Relaxed structures from a DFT study of these cases:
- the reaction O-H* + HfCl4 → O-HfCl3* + HCl on a disordered RuO2 layer on Ru(0001), with 3.8 OH per nm² (a model of ruthenium's native oxide)
- the reaction HfCl4 → HfCl3* + Cl* on a disordered RuO2 layer on Ru(0001), with 3.8 OH per nm² (a model of ruthenium's native oxide)
- HfCl4 adsorbed on a disordered RuO2 layer on Ru(0001), with 3.8 OH per nm² (a model of ruthenium's native oxide)

They can include metastable forms and reference structures, such as a clean host or a free molecule. Learned potentials proposed many of the starting structures, and made any amorphous part.

A slab (Cl4H6HfO35Ru91, net moment 6.2 μB), relaxed in r2SCAN+rVV10 with the first 25 atoms held:
137
Lattice="13.485 0 0 -6.7425 11.6784 0 0 0 27.5" pbc="T T F"
Ru 1.348 0.779 6
Ru 4.045 0.779 6
Ru 6.742 0.779 6
Ru 9.44 0.779 6
Ru 12.136 0.779 6
Ru 0 3.114 6
Ru 2.697 3.114 6
Ru 5.394 3.114 6
Ru 8.091 3.114 6
Ru 10.788 3.114 6
Ru -1.348 5.45 6
Ru 1.348 5.45 6
Ru 4.045 5.45 6
Ru 6.742 5.45 6
Ru 9.44 5.45 6
Ru -2.697 7.786 6
Ru 0 7.786 6
Ru 2.697 7.786 6
Ru 5.394 7.786 6
Ru 8.091 7.786 6
Ru -4.045 10.121 6
Ru -1.348 10.121 6
Ru 1.348 10.121 6
Ru 4.045 10.121 6
Ru 6.742 10.121 6
Ru 5.388 1.56 8.027
Ru 1.337 3.899 8.025
Ru 4.037 3.903 8.038
Ru 6.737 3.888 8.035
Ru 9.432 3.886 8.02
Ru -2.678 6.221 8.029
Ru -0.024 6.24 8.039
Ru -4.042 8.545 8.037
Ru -1.344 8.568 8.044
Ru 1.356 8.57 8.045
Ru 6.747 8.557 8.022
Ru -5.373 10.921 8.034
Ru -2.701 10.889 8.036
Ru 0.008 1.539 8.08
Ru 8.1 1.548 8.064
Ru 10.782 1.535 8.082
Ru 2.667 1.561 8.071
Ru -1.357 3.9 8.061
Ru 2.73 6.239 8.05
Ru 5.413 6.213 8.072
Ru 8.079 6.235 8.057
Ru 4.075 8.593 8.069
Ru 0.006 10.89 8.067
Ru 2.713 10.883 8.091
Ru 5.393 10.917 8.057
Ru 1.349 5.525 10.026
Ru 6.683 0.751 10.109
Ru 4.043 0.866 10.1
Ru 5.369 3.094 10.093
Ru 8.12 3.053 10.11
Ru 10.739 3.091 10.061
Ru -0.027 3.19 10.08
Ru 2.619 3.171 10.116
Ru 6.783 5.354 10.14
Ru 9.442 5.417 10.053
Ru -2.687 7.737 10.081
Ru 5.433 7.703 10.143
Ru -0.01 7.796 10.114
Ru 2.778 7.796 10.103
Ru 8.175 7.775 10.12
Ru -3.989 10.06 10.099
Ru 6.828 10.266 10.051
Ru 1.313 0.838 10.249
Ru 12.173 0.84 10.204
Ru 9.418 0.856 10.214
Ru -1.303 5.448 10.213
Ru 4.106 5.456 10.152
Ru 1.251 10.017 10.186
Ru -1.306 10.13 10.152
Ru 4.254 10.066 10.276
O 2.612 10.775 11.398
O 8.848 2.233 11.804
O -0.642 4.254 11.789
O -2.742 9.859 11.813
O 6.589 0.575 12.032
O 4.015 1.301 11.978
O 9.541 5.073 11.986
O 1.212 6.067 11.989
O 5.691 7.407 12.045
O 2.287 3.475 12.09
O 8.472 7.654 12.115
O 2.99 7.97 12.061
O 12.045 1.217 12.181
Ru 6.841 8.928 12.231
O 5.114 9.993 12.174
O 1.338 1.042 12.281
Ru 4.162 3.255 12.345
O 6.901 4.814 12.263
Ru 6.545 11.393 12.334
Ru -3.897 11.504 12.341
Ru 6.879 2.461 12.443
O 4.18 5.28 12.376
Ru -2.977 8.003 12.613
Ru -0.241 7.475 12.659
Ru -2.131 5.456 12.776
Ru 1.735 9.412 12.77
Ru -0.82 10.428 12.759
O -5.399 10.28 12.902
Ru 0.892 4.511 13.132
Ru 8.259 5.881 13.237
Ru 2.693 6.442 13.233
Ru 5.788 5.975 13.463
O 5.371 2.74 13.567
O 10.998 3.689 13.636
O -1.412 8.682 13.552
O -0.49 5.823 13.795
O -3.392 6.546 13.828
O 1.301 7.809 13.818
O 0.685 10.573 13.825
O 0.203 3.025 13.931
O -2.448 11.233 13.858
Ru 12.112 2.083 13.983
Ru 9.293 2.824 14.006
H 4.554 0.438 14.165
H 7.751 0.8 14.206
O 10.319 1.142 14.254
O 7.617 1.77 14.262
O 7.152 7.052 14.279
O 8.374 4.371 14.424
O 4.294 6.917 14.424
O 12.795 0.146 14.481
O 2.325 4.86 14.547
Cl 3.449 9.708 14.681
H 0.097 0.099 15.043
O 5.696 4.812 14.957
H 6.517 4.299 15.06
H 4.238 6.514 15.304
H 1.899 5.139 15.369
Hf 10.919 0.017 15.84
Cl 11.922 2.387 16.347
Cl 9.047 0.38 17.179
Cl 5.717 10.63 17.296

A slab (Cl4H6HfO35Ru91, net moment 4 μB), relaxed in r2SCAN+rVV10 with the first 25 atoms held:
137
Lattice="13.485 0 0 -6.7425 11.6784 0 0 0 27.5" pbc="T T F"
Ru 1.348 0.779 6
Ru 4.045 0.779 6
Ru 6.742 0.779 6
Ru 9.44 0.779 6
Ru 12.136 0.779 6
Ru 0 3.114 6
Ru 2.697 3.114 6
Ru 5.394 3.114 6
Ru 8.091 3.114 6
Ru 10.788 3.114 6
Ru -1.348 5.45 6
Ru 1.348 5.45 6
Ru 4.045 5.45 6
Ru 6.742 5.45 6
Ru 9.44 5.45 6
Ru -2.697 7.786 6
Ru 0 7.786 6
Ru 2.697 7.786 6
Ru 5.394 7.786 6
Ru 8.091 7.786 6
Ru -4.045 10.121 6
Ru -1.348 10.121 6
Ru 1.348 10.121 6
Ru 4.045 10.121 6
Ru 6.742 10.121 6
Ru 5.389 1.56 8.032
Ru 1.338 3.9 8.021
Ru 4.036 3.902 8.039
Ru 9.43 3.877 8.021
Ru -2.683 6.228 8.018
Ru -0.019 6.244 8.03
Ru 8.071 6.237 8.048
Ru -4.043 8.546 8.035
Ru -1.342 8.57 8.045
Ru 1.357 8.571 8.045
Ru 6.742 8.557 8.02
Ru -5.374 10.92 8.036
Ru -2.7 10.887 8.038
Ru 0.011 1.538 8.069
Ru 10.775 1.544 8.08
Ru 2.664 1.56 8.07
Ru 8.096 1.55 8.08
Ru -1.362 3.897 8.051
Ru 6.74 3.878 8.055
Ru 2.73 6.239 8.05
Ru 5.409 6.213 8.073
Ru 4.073 8.592 8.071
Ru 0.007 10.892 8.072
Ru 2.71 10.891 8.109
Ru 5.391 10.912 8.055
Ru 9.434 5.43 10.023
Ru 1.346 5.523 10.023
Ru 6.686 0.755 10.126
Ru 4.036 0.863 10.094
Ru 5.358 3.089 10.104
Ru 8.116 3.064 10.138
Ru 10.746 3.093 10.064
Ru -0.031 3.194 10.067
Ru 2.608 3.168 10.117
Ru 6.771 5.357 10.141
Ru -2.689 7.748 10.08
Ru -0.012 7.791 10.113
Ru 2.775 7.789 10.107
Ru 8.167 7.782 10.115
Ru -3.989 10.062 10.101
Ru 6.824 10.257 10.054
Ru 9.422 0.845 10.216
Ru 12.167 0.846 10.169
Ru -1.303 5.448 10.158
Ru 4.1 5.449 10.153
Ru 5.425 7.7 10.151
Ru 1.248 10.013 10.191
Ru -1.306 10.123 10.152
Ru 1.307 0.834 10.257
Ru 4.249 10.063 10.276
O 2.607 10.761 11.407
O -0.639 4.287 11.742
O -2.712 9.915 11.816
O 9.504 5.188 11.935
O 3.987 1.286 11.974
O 8.744 2.371 11.998
O 1.198 6.041 11.994
O 6.562 0.599 12.068
O 12.094 1.23 12.124
O 2.233 3.468 12.092
O 5.657 7.406 12.058
O 8.46 7.693 12.108
O 2.981 7.933 12.07
Ru 6.817 8.926 12.235
O 5.09 10.002 12.178
O 1.314 1.043 12.296
O 6.87 4.815 12.258
Ru 6.536 11.388 12.337
Ru -3.927 11.498 12.343
Ru 4.105 3.235 12.358
O 4.161 5.253 12.391
Ru 6.791 2.494 12.494
Ru -2.988 8.068 12.616
Ru -2.165 5.542 12.713
Ru -0.241 7.48 12.654
Ru 1.748 9.387 12.777
Ru -0.795 10.481 12.807
O -5.424 10.272 12.921
Ru 0.82 4.489 13.136
O 10.948 3.674 13.238
Ru 8.234 5.902 13.22
Ru 2.67 6.403 13.244
Ru 5.785 5.966 13.476
O -1.403 8.702 13.546
O 5.279 2.722 13.615
O -0.544 5.827 13.771
O -3.399 6.592 13.81
O 1.294 7.777 13.821
O 10.214 0.931 13.913
Ru 11.898 2.105 13.867
Ru 9.377 2.768 13.885
O 0.696 10.513 13.863
O -2.458 11.25 13.877
O 0.028 3.025 13.957
H 4.512 0.46 14.192
O 8.479 4.348 14.249
H 7.68 0.895 14.313
O 7.611 1.868 14.314
O 7.122 7.068 14.291
O 12.651 0.215 14.485
O 4.264 6.826 14.464
O 2.251 4.834 14.566
Cl 3.537 9.537 14.739
H 6.495 4.186 15.01
O 5.733 4.787 14.967
H -0.093 0.241 15.108
H 4.213 6.359 15.313
H 1.83 5.146 15.378
Hf 10.669 0.014 15.642
Cl 10.865 2.767 15.984
Cl 8.655 0.161 16.826
Cl 5.492 11.456 17.416

A slab (Cl4H6HfO35Ru91, net moment 2.6 μB), relaxed in r2SCAN+rVV10 with the first 25 atoms held:
137
Lattice="13.485 0 0 -6.7425 11.6784 0 0 0 27.5" pbc="T T F"
Ru 1.348 0.779 6
Ru 4.045 0.779 6
Ru 6.742 0.779 6
Ru 9.44 0.779 6
Ru 12.136 0.779 6
Ru 0 3.114 6
Ru 2.697 3.114 6
Ru 5.394 3.114 6
Ru 8.091 3.114 6
Ru 10.788 3.114 6
Ru -1.348 5.45 6
Ru 1.348 5.45 6
Ru 4.045 5.45 6
Ru 6.742 5.45 6
Ru 9.44 5.45 6
Ru -2.697 7.786 6
Ru 0 7.786 6
Ru 2.697 7.786 6
Ru 5.394 7.786 6
Ru 8.091 7.786 6
Ru -4.045 10.121 6
Ru -1.348 10.121 6
Ru 1.348 10.121 6
Ru 4.045 10.121 6
Ru 6.742 10.121 6
Ru 5.389 1.56 8.032
Ru 1.336 3.9 8.021
Ru 4.035 3.903 8.038
Ru 9.432 3.873 8.023
Ru -2.683 6.23 8.014
Ru -0.018 6.247 8.028
Ru 8.071 6.237 8.046
Ru -4.044 8.547 8.034
Ru -1.341 8.57 8.047
Ru 1.357 8.571 8.045
Ru 6.743 8.556 8.021
Ru -5.373 10.92 8.038
Ru -2.699 10.886 8.039
Ru 0.01 1.539 8.065
Ru 8.095 1.55 8.081
Ru 10.774 1.546 8.086
Ru 2.665 1.56 8.069
Ru -1.365 3.895 8.053
Ru 6.74 3.879 8.053
Ru 2.732 6.24 8.052
Ru 5.41 6.213 8.073
Ru 4.073 8.592 8.072
Ru 0.007 10.892 8.073
Ru 2.712 10.891 8.111
Ru 5.392 10.909 8.054
Ru 9.436 5.432 10.016
Ru 1.348 5.525 10.022
Ru 6.682 0.755 10.129
Ru 4.033 0.864 10.092
Ru 5.358 3.09 10.103
Ru 8.113 3.063 10.136
Ru 10.749 3.096 10.084
Ru -0.031 3.192 10.067
Ru 2.609 3.169 10.115
Ru -1.301 5.45 10.147
Ru 6.772 5.356 10.14
Ru -2.688 7.75 10.079
Ru -0.011 7.791 10.114
Ru 2.777 7.79 10.109
Ru 8.168 7.781 10.115
Ru -3.99 10.063 10.101
Ru 6.824 10.257 10.057
Ru 1.309 0.835 10.243
Ru 9.417 0.846 10.22
Ru 12.167 0.84 10.16
Ru 4.102 5.449 10.153
Ru 5.425 7.697 10.153
Ru 1.25 10.013 10.193
Ru -1.305 10.119 10.153
Ru 4.252 10.059 10.278
O 2.61 10.76 11.409
O -0.607 4.331 11.724
O -2.701 9.918 11.818
O 9.51 5.22 11.92
O 3.981 1.286 11.972
O 8.719 2.311 11.978
O 1.202 6.062 11.996
O 6.548 0.584 12.071
O 12.08 1.185 12.112
O 2.235 3.472 12.085
O 5.661 7.396 12.059
O 8.461 7.69 12.108
O 2.987 7.937 12.076
Ru 6.818 8.917 12.235
O 5.09 9.989 12.184
O 1.31 1.029 12.287
O 6.874 4.807 12.254
Ru 6.54 11.365 12.344
Ru -3.925 11.495 12.343
Ru 4.104 3.233 12.36
O 4.162 5.251 12.392
Ru 6.777 2.479 12.495
Ru -2.988 8.071 12.621
Ru -2.148 5.563 12.69
Ru -0.245 7.491 12.669
Ru 1.754 9.39 12.786
Ru -0.791 10.474 12.816
O -5.416 10.256 12.925
O 10.94 3.583 12.959
Ru 0.829 4.509 13.127
Ru 8.244 5.897 13.214
Ru 2.672 6.405 13.249
Ru 5.793 5.954 13.477
O 5.269 2.713 13.622
O -1.411 8.703 13.567
Ru 11.881 2.108 13.806
Ru 9.408 2.732 13.817
O -0.547 5.821 13.774
O -3.392 6.583 13.808
O 1.299 7.781 13.83
O 10.219 0.91 13.921
O 0.012 3.018 13.898
O 0.702 10.511 13.872
O -2.459 11.249 13.878
H 4.511 0.46 14.193
O 8.529 4.319 14.186
H 7.664 0.918 14.336
O 7.61 1.891 14.323
O 7.13 7.05 14.295
O 12.658 0.254 14.524
O 4.271 6.82 14.464
O 2.249 4.834 14.571
Cl 3.554 9.541 14.794
H 6.489 4.151 15.002
O 5.743 4.771 14.965
H -0.08 0.315 15.137
H 4.218 6.362 15.317
H 1.825 5.15 15.381
Hf 10.696 0.023 15.667
Cl 10.883 2.832 15.904
Cl 8.683 0.228 16.842
Cl 5.493 11.514 17.465

A slab (Cl4H6HfO35Ru91, net moment 6.8 μB), relaxed in r2SCAN+rVV10 with the first 25 atoms held:
137
Lattice="13.485 0 0 -6.7425 11.6784 0 0 0 27.5" pbc="T T F"
Ru 1.348 0.779 6
Ru 4.045 0.779 6
Ru 6.742 0.779 6
Ru 9.44 0.779 6
Ru 12.136 0.779 6
Ru 0 3.114 6
Ru 2.697 3.114 6
Ru 5.394 3.114 6
Ru 8.091 3.114 6
Ru 10.788 3.114 6
Ru -1.348 5.45 6
Ru 1.348 5.45 6
Ru 4.045 5.45 6
Ru 6.742 5.45 6
Ru 9.44 5.45 6
Ru -2.697 7.786 6
Ru 0 7.786 6
Ru 2.697 7.786 6
Ru 5.394 7.786 6
Ru 8.091 7.786 6
Ru -4.045 10.121 6
Ru -1.348 10.121 6
Ru 1.348 10.121 6
Ru 4.045 10.121 6
Ru 6.742 10.121 6
Ru 2.677 1.569 8.043
Ru 5.392 1.567 8.042
Ru 1.335 3.894 8.013
Ru 4.036 3.898 8.04
Ru 9.435 3.875 8.024
Ru -2.685 6.232 8.024
Ru -0.023 6.248 8.026
Ru 2.734 6.241 8.05
Ru 1.354 8.563 8.027
Ru 6.746 8.56 8.026
Ru -5.384 10.903 8.039
Ru -2.696 10.902 8.04
Ru -0.002 1.546 8.058
Ru 8.099 1.549 8.066
Ru 10.78 1.538 8.085
Ru -1.365 3.893 8.054
Ru 6.74 3.885 8.051
Ru 5.408 6.209 8.071
Ru 8.07 6.24 8.057
Ru -4.047 8.555 8.073
Ru -1.354 8.566 8.053
Ru 4.07 8.59 8.076
Ru 0 10.903 8.051
Ru 2.722 10.89 8.097
Ru 5.4 10.903 8.079
Ru 9.432 5.427 10.03
Ru 1.347 5.512 10.005
Ru 1.359 0.773 10.1
Ru 4.014 0.817 10.081
Ru 6.677 0.751 10.12
Ru 2.605 3.148 10.114
Ru 5.366 3.086 10.119
Ru 8.097 3.06 10.115
Ru 10.751 3.092 10.081
Ru -0.032 3.19 10.067
Ru -1.306 5.435 10.145
Ru 6.759 5.351 10.142
Ru -2.673 7.737 10.126
Ru 5.42 7.692 10.147
Ru -0.009 7.8 10.108
Ru 2.782 7.784 10.118
Ru 8.153 7.771 10.149
Ru 1.259 10.027 10.129
Ru -3.965 10.106 10.112
Ru -1.296 10.142 10.106
Ru 6.827 10.226 10.105
Ru 9.419 0.846 10.208
Ru 12.173 0.841 10.19
Ru 4.092 5.426 10.152
Ru 4.242 10.04 10.298
O 2.606 10.75 11.38
O -0.623 4.277 11.742
O 8.761 2.13 11.89
O 9.441 5.183 11.939
O 6.525 0.504 12.035
O 1.186 6.03 11.957
O 5.647 7.348 12.047
O -3.092 10.046 11.974
O 1.331 0.752 12.105
O 3.897 1.115 12.053
O 11.976 1.104 12.149
O 2.192 3.36 12.071
O 3.015 7.85 12.095
O 8.376 7.639 12.158
O 6.847 4.733 12.269
Ru 6.769 8.879 12.291
O 5.01 9.923 12.255
Ru 6.777 2.392 12.447
Ru 4.051 3.101 12.359
O 4.133 5.162 12.376
Ru 6.463 11.307 12.394
Ru -0.283 7.446 12.622
Ru 1.712 9.276 12.616
Ru -2.209 5.533 12.691
Ru -3.156 8.113 12.654
Ru -0.848 10.373 12.743
O 10.874 3.545 12.931
Ru -3.922 11.55 13.025
Ru 0.83 4.497 13.09
Ru 2.632 6.328 13.237
O -5.595 10.214 13.183
Ru 8.183 5.815 13.259
Ru 5.733 5.896 13.467
O -1.484 8.632 13.502
O 5.286 2.636 13.576
Ru 9.331 2.632 13.718
O -0.568 5.785 13.726
O 0.74 10.453 13.7
O -3.431 6.565 13.798
O 1.275 7.743 13.767
Ru 11.695 2.039 13.86
O 0.059 2.883 13.988
O -2.236 11.077 14.079
H 7.708 0.764 14.165
O 10.132 0.99 14.205
O 7.585 1.729 14.256
O 8.457 4.21 14.252
O 7.08 6.963 14.329
O 4.226 6.878 14.416
O 2.306 4.736 14.488
H 4.812 0.176 14.571
O 12.902 0.469 14.576
Cl 2.56 1.347 14.962
H 6.346 4.08 14.992
O 5.621 4.724 14.958
H 5.683 11.501 15.118
H 4.174 6.504 15.308
H 1.964 4.906 15.384
Hf 0.352 2.052 15.836
Cl 11.473 3.005 16.065
Cl 1.264 3.772 17.187
Cl 0.031 0.406 17.507

A slab (Cl4H6HfO35Ru91, net moment 3.9 μB), relaxed in r2SCAN+rVV10 with the first 25 atoms held:
137
Lattice="13.485 0 0 -6.7425 11.6784 0 0 0 27.5" pbc="T T F"
Ru 1.348 0.779 6
Ru 4.045 0.779 6
Ru 6.742 0.779 6
Ru 9.44 0.779 6
Ru 12.136 0.779 6
Ru 0 3.114 6
Ru 2.697 3.114 6
Ru 5.394 3.114 6
Ru 8.091 3.114 6
Ru 10.788 3.114 6
Ru -1.348 5.45 6
Ru 1.348 5.45 6
Ru 4.045 5.45 6
Ru 6.742 5.45 6
Ru 9.44 5.45 6
Ru -2.697 7.786 6
Ru 0 7.786 6
Ru 2.697 7.786 6
Ru 5.394 7.786 6
Ru 8.091 7.786 6
Ru -4.045 10.121 6
Ru -1.348 10.121 6
Ru 1.348 10.121 6
Ru 4.045 10.121 6
Ru 6.742 10.121 6
Ru 5.384 1.562 8.043
Ru 1.345 3.893 8.027
Ru 9.439 3.882 7.998
Ru -2.68 6.226 8.022
Ru -0.02 6.241 8.032
Ru 8.074 6.24 8.045
Ru -4.045 8.545 8.037
Ru 1.354 8.564 8.033
Ru 6.739 8.56 8.017
Ru -5.381 10.914 8.036
Ru -2.703 10.896 8.043
Ru -0.003 10.888 8.049
Ru 0.001 1.542 8.065
Ru 8.099 1.548 8.059
Ru 10.785 1.545 8.069
Ru 2.678 1.578 8.085
Ru -1.358 3.893 8.056
Ru 4.042 3.891 8.052
Ru 6.736 3.882 8.063
Ru 2.728 6.228 8.055
Ru 5.402 6.211 8.071
Ru -1.348 8.572 8.051
Ru 4.071 8.586 8.068
Ru 2.71 10.889 8.1
Ru 5.391 10.914 8.074
Ru 9.434 5.411 10.024
Ru 1.334 5.52 10.028
Ru 6.683 0.743 10.118
Ru 4.034 0.867 10.13
Ru 5.436 3.062 10.147
Ru 8.078 3.072 10.087
Ru 10.736 3.088 10.055
Ru -0.031 3.185 10.072
Ru 6.767 5.374 10.123
Ru -2.697 7.735 10.087
Ru -0.015 7.791 10.104
Ru 2.768 7.788 10.102
Ru 8.154 7.777 10.124
Ru 1.247 10.024 10.135
Ru -4.015 10.073 10.091
Ru 6.816 10.253 10.067
Ru 1.322 0.817 10.176
Ru 9.447 0.847 10.196
Ru 12.173 0.809 10.191
Ru 2.619 3.168 10.191
Ru -1.308 5.439 10.171
Ru 4.103 5.429 10.172
Ru 5.409 7.68 10.158
Ru -1.305 10.117 10.161
Ru 4.241 10.047 10.279
O 2.597 10.764 11.38
O -0.638 4.253 11.77
O -2.74 9.849 11.777
O 9.476 5.073 11.936
O 6.553 0.474 12.034
O 3.987 1.259 12.033
O 8.997 2.149 12.003
O 1.149 6.081 11.989
O 2.12 3.443 12.094
O 5.626 7.372 12.071
O 8.395 7.65 12.134
O 2.966 7.956 12.075
O 1.275 0.95 12.228
O 11.881 1.126 12.222
O 6.849 4.887 12.178
Ru 6.763 8.917 12.237
O 5.024 9.945 12.225
Ru 6.97 2.335 12.341
O 4.075 5.241 12.449
Ru 6.469 11.346 12.389
Ru -3.947 11.46 12.366
Ru 3.964 3.184 12.466
Ru -3.044 8.024 12.628
Ru -2.194 5.492 12.709
Ru -0.315 7.485 12.652
Ru 1.658 9.368 12.651
Ru -0.842 10.386 12.824
O -5.458 10.232 12.897
Ru 0.79 4.569 13.171
Ru 8.207 5.857 13.224
Ru 2.611 6.444 13.255
O 11.001 3.707 13.409
Ru 5.738 5.981 13.43
O 5.566 2.842 13.455
O -1.476 8.654 13.591
Ru 9.349 2.763 13.831
O -0.596 5.856 13.779
O -3.447 6.517 13.809
O 1.256 7.833 13.793
O 0.741 10.527 13.806
O -2.621 11.022 13.836
Ru 12.053 2.088 13.859
O 0.089 3.022 14.056
O 8.334 4.227 14.225
H 7.669 0.744 14.324
O 7.615 1.721 14.286
O 12.897 0.296 14.392
O 7.13 6.925 14.388
O 4.232 6.98 14.403
H 4.293 0.041 14.502
Cl 3.236 2.445 14.717
O 2.023 5.137 14.702
H 2.638 4.412 14.94
H 5.527 11.437 14.893
O 10.552 1.884 14.952
O 5.756 4.756 15.074
H 4.106 6.68 15.314
Hf 5.903 2.731 15.669
H 6.066 5.315 15.802
Cl 5.634 0.379 16.14
Cl 7.852 3.068 16.967
Cl 4.585 3.408 17.524

A slab (Cl4H6HfO35Ru91, net moment 6.8 μB), relaxed in r2SCAN+rVV10 with the first 25 atoms held:
137
Lattice="13.485 0 0 -6.7425 11.6784 0 0 0 27.5" pbc="T T F"
Ru 1.348 0.779 6
Ru 4.045 0.779 6
Ru 6.742 0.779 6
Ru 9.44 0.779 6
Ru 12.136 0.779 6
Ru 0 3.114 6
Ru 2.697 3.114 6
Ru 5.394 3.114 6
Ru 8.091 3.114 6
Ru 10.788 3.114 6
Ru -1.348 5.45 6
Ru 1.348 5.45 6
Ru 4.045 5.45 6
Ru 6.742 5.45 6
Ru 9.44 5.45 6
Ru -2.697 7.786 6
Ru 0 7.786 6
Ru 2.697 7.786 6
Ru 5.394 7.786 6
Ru 8.091 7.786 6
Ru -4.045 10.121 6
Ru -1.348 10.121 6
Ru 1.348 10.121 6
Ru 4.045 10.121 6
Ru 6.742 10.121 6
Ru 2.677 1.569 8.043
Ru 5.392 1.567 8.042
Ru 1.335 3.894 8.013
Ru 4.036 3.898 8.04
Ru 9.435 3.875 8.024
Ru -2.685 6.232 8.024
Ru -0.023 6.248 8.026
Ru 2.734 6.241 8.05
Ru 1.354 8.563 8.027
Ru 6.746 8.56 8.026
Ru -5.384 10.903 8.039
Ru -2.696 10.902 8.04
Ru -0.002 1.546 8.058
Ru 8.099 1.549 8.066
Ru 10.78 1.538 8.085
Ru -1.365 3.893 8.054
Ru 6.74 3.885 8.051
Ru 5.408 6.209 8.071
Ru 8.07 6.24 8.057
Ru -4.047 8.555 8.073
Ru -1.354 8.566 8.053
Ru 4.07 8.59 8.076
Ru 0 10.903 8.051
Ru 2.722 10.89 8.097
Ru 5.4 10.903 8.079
Ru 9.432 5.427 10.03
Ru 1.347 5.512 10.005
Ru 1.359 0.774 10.101
Ru 4.014 0.818 10.081
Ru 6.677 0.751 10.12
Ru 2.606 3.148 10.114
Ru 5.366 3.086 10.119
Ru 8.097 3.06 10.115
Ru 10.751 3.092 10.081
Ru -0.032 3.19 10.067
Ru -1.306 5.435 10.145
Ru 6.759 5.351 10.142
Ru -2.673 7.737 10.126
Ru 5.42 7.691 10.147
Ru -0.01 7.8 10.108
Ru 2.782 7.784 10.118
Ru 8.154 7.771 10.148
Ru 1.259 10.027 10.129
Ru -3.965 10.106 10.112
Ru -1.296 10.142 10.106
Ru 6.828 10.226 10.105
Ru 9.419 0.845 10.207
Ru 12.173 0.841 10.19
Ru 4.092 5.426 10.152
Ru 4.242 10.04 10.298
O 2.606 10.75 11.38
O -0.623 4.278 11.743
O 8.76 2.13 11.891
O 9.442 5.182 11.938
O 6.524 0.503 12.035
O 1.186 6.031 11.957
O 5.648 7.349 12.047
O -3.092 10.045 11.975
O 1.331 0.753 12.105
O 3.897 1.115 12.053
O 11.976 1.105 12.149
O 2.192 3.361 12.071
O 3.015 7.851 12.095
O 8.378 7.64 12.158
O 6.848 4.734 12.268
Ru 6.77 8.88 12.29
O 5.011 9.923 12.255
Ru 6.777 2.39 12.448
Ru 4.051 3.101 12.359
O 4.134 5.163 12.376
Ru 6.464 11.308 12.394
Ru -0.283 7.447 12.623
Ru 1.712 9.277 12.617
Ru -2.208 5.532 12.691
Ru -3.154 8.112 12.654
Ru -0.847 10.37 12.743
O 10.874 3.544 12.931
Ru -3.921 11.55 13.024
Ru 0.831 4.498 13.09
Ru 2.633 6.329 13.237
O -5.594 10.215 13.182
Ru 8.184 5.815 13.259
Ru 5.734 5.897 13.466
O -1.484 8.632 13.505
O 5.286 2.635 13.577
Ru 9.332 2.63 13.718
O -0.568 5.785 13.727
O 0.741 10.454 13.701
O -3.432 6.563 13.798
O 1.275 7.743 13.768
Ru 11.696 2.039 13.86
O 0.059 2.883 13.989
O -2.235 11.079 14.078
H 7.709 0.762 14.165
O 10.134 0.989 14.207
O 7.586 1.727 14.256
O 8.457 4.209 14.251
O 7.082 6.962 14.33
O 4.227 6.879 14.415
O 2.307 4.737 14.488
H 4.814 0.179 14.567
O 12.903 0.47 14.577
Cl 2.561 1.347 14.962
H 6.348 4.082 14.993
O 5.621 4.724 14.957
H 5.684 11.503 15.119
H 4.176 6.505 15.308
H 1.965 4.906 15.384
Hf 0.354 2.052 15.836
Cl 11.473 3.004 16.066
Cl 1.264 3.774 17.186
Cl 0.034 0.407 17.509
